Relaxed surfaces of ZnS (P63mc)

Miller indices refer to the conventional cell with roughly a = 3.8 Å, c = 12.5 Å. A slab's termination, or an adsorbate's site, needn't be the most stable one. Unless it was free, the lattice is the bulk crystal's, which may come from another functional.

A (11-20) slab (24 S and 24 Zn atoms), relaxed in r2SCAN+rVV10:
48
Lattice="6.5705 0 0 0 12.421 0 0 0 23.4237" pbc="T T F"
S 6.48 2.351 6.806
S 0.091 8.561 6.806
S 2.254 5.409 6.857
S 4.316 11.619 6.857
Zn 6.264 0.196 7.376
Zn 1.85 3.277 7.429
Zn 0.306 6.406 7.376
Zn 4.72 9.487 7.429
Zn 5.485 3.068 8.762
Zn 3.279 6.148 8.777
Zn 1.085 9.279 8.762
Zn 3.291 12.359 8.777
S 3.287 2.277 8.892
S 5.481 5.401 8.875
S 3.284 8.488 8.892
S 1.089 11.612 8.875
S 6.561 2.288 10.719
S 2.201 5.395 10.737
S 0.009 8.499 10.719
S 4.37 11.605 10.737
Zn 2.194 3.058 10.812
Zn 0.003 6.169 10.801
Zn 4.377 9.268 10.812
Zn 6.568 12.38 10.801
Zn 5.479 3.058 12.611
Zn 3.288 6.169 12.623
Zn 1.092 9.268 12.611
Zn 3.282 12.38 12.623
S 3.276 2.288 12.705
S 5.486 5.395 12.687
S 3.295 8.499 12.705
S 1.084 11.605 12.687
S 0.002 2.277 14.532
S 2.196 5.401 14.549
S 6.569 8.488 14.532
S 4.374 11.612 14.549
Zn 6.564 6.148 14.647
Zn 0.006 12.359 14.647
Zn 2.2 3.068 14.661
Zn 4.37 9.279 14.661
Zn 2.979 0.196 16.048
Zn 5.136 3.277 15.995
Zn 3.592 6.406 16.048
Zn 1.435 9.487 15.995
S 3.194 2.351 16.617
S 5.539 5.409 16.567
S 3.376 8.561 16.617
S 1.031 11.619 16.567

A (10-10) slab (16 S and 16 Zn atoms), relaxed in r2SCAN+rVV10:
32
Lattice="3.7935 0 0 0 12.421 0 0 0 25.9859" pbc="T T F"
S 0 11.714 6.76
Zn 0 9.683 7.498
Zn 1.897 0.122 7.806
S 1.897 2.4 7.911
S 1.897 8.515 8.045
Zn 1.897 6.345 8.637
Zn 0 2.826 9.052
S 0 5.324 9.227
S 1.897 11.642 10.138
Zn 1.897 9.364 10.341
S 0 2.272 11.342
Zn 0 12.373 11.256
S 0 8.481 11.352
Zn 0 6.144 11.452
Zn 1.897 3.033 12.407
S 1.897 5.372 12.515
S 0 11.582 13.471
Zn 0 9.244 13.579
Zn 1.897 12.355 14.534
S 1.897 2.271 14.634
S 1.897 8.483 14.644
Zn 1.897 6.163 14.73
Zn 0 3.154 15.645
S 0 5.432 15.848
S 1.897 11.535 16.759
Zn 1.897 9.036 16.934
Zn 0 0.135 17.349
S 0 2.304 17.941
S 0 8.611 18.075
Zn 0 6.332 18.18
Zn 1.897 3.473 18.488
S 1.897 5.504 19.226

A (11-20) slab (36 S and 36 Zn atoms), relaxed in r2SCAN+rVV10 with the first 24 atoms held:
72
Lattice="6.5705 0 0 0 12.421 0 0 0 29.1139" pbc="T T F"
Zn 3.285 0.002 12.66
S 3.285 2.325 12.66
Zn 5.475 3.106 12.66
S 5.475 5.435 12.66
Zn 3.285 6.212 12.66
S 3.285 8.536 12.66
Zn 1.095 9.317 12.66
S 1.095 11.645 12.66
Zn 0 0.002 14.557
S 0 2.325 14.557
Zn 2.19 3.106 14.557
S 2.19 5.435 14.557
Zn 0 6.212 14.557
S 0 8.536 14.557
Zn 4.38 9.317 14.557
S 4.38 11.645 14.557
Zn 3.285 0.002 16.454
S 3.285 2.325 16.454
Zn 5.475 3.106 16.454
S 5.475 5.435 16.454
Zn 3.285 6.212 16.454
S 3.285 8.536 16.454
Zn 1.095 9.317 16.454
S 1.095 11.645 16.454
S 6.473 2.402 6.816
S 0.097 8.613 6.816
S 2.259 5.458 6.86
S 4.312 11.668 6.86
Zn 6.261 0.244 7.374
Zn 1.849 3.325 7.421
Zn 0.31 6.454 7.374
Zn 4.722 9.536 7.421
Zn 5.487 3.113 8.78
Zn 3.278 6.193 8.787
Zn 1.084 9.324 8.78
Zn 3.293 12.404 8.787
S 3.287 2.323 8.88
S 5.482 5.449 8.87
S 3.284 8.533 8.88
S 1.088 11.659 8.87
S 6.554 2.339 10.742
S 2.204 5.444 10.749
S 0.017 8.55 10.742
S 4.366 11.654 10.749
Zn 6.561 0.011 10.784
Zn 2.182 3.109 10.785
Zn 0.01 6.222 10.784
Zn 4.388 9.32 10.785
Zn 6.561 0.011 18.33
Zn 2.182 3.109 18.329
Zn 0.01 6.222 18.33
Zn 4.388 9.32 18.329
S 6.554 2.339 18.372
S 2.204 5.444 18.365
S 0.017 8.55 18.372
S 4.366 11.654 18.365
S 3.287 2.323 20.234
S 5.482 5.449 20.244
S 3.284 8.533 20.234
S 1.088 11.659 20.244
Zn 5.487 3.113 20.334
Zn 3.278 6.193 20.327
Zn 1.084 9.324 20.334
Zn 3.293 12.404 20.327
Zn 6.261 0.244 21.74
Zn 1.849 3.325 21.693
Zn 0.31 6.454 21.74
Zn 4.722 9.536 21.693
S 6.473 2.402 22.298
S 2.259 5.458 22.254
S 0.097 8.613 22.298
S 4.312 11.668 22.254
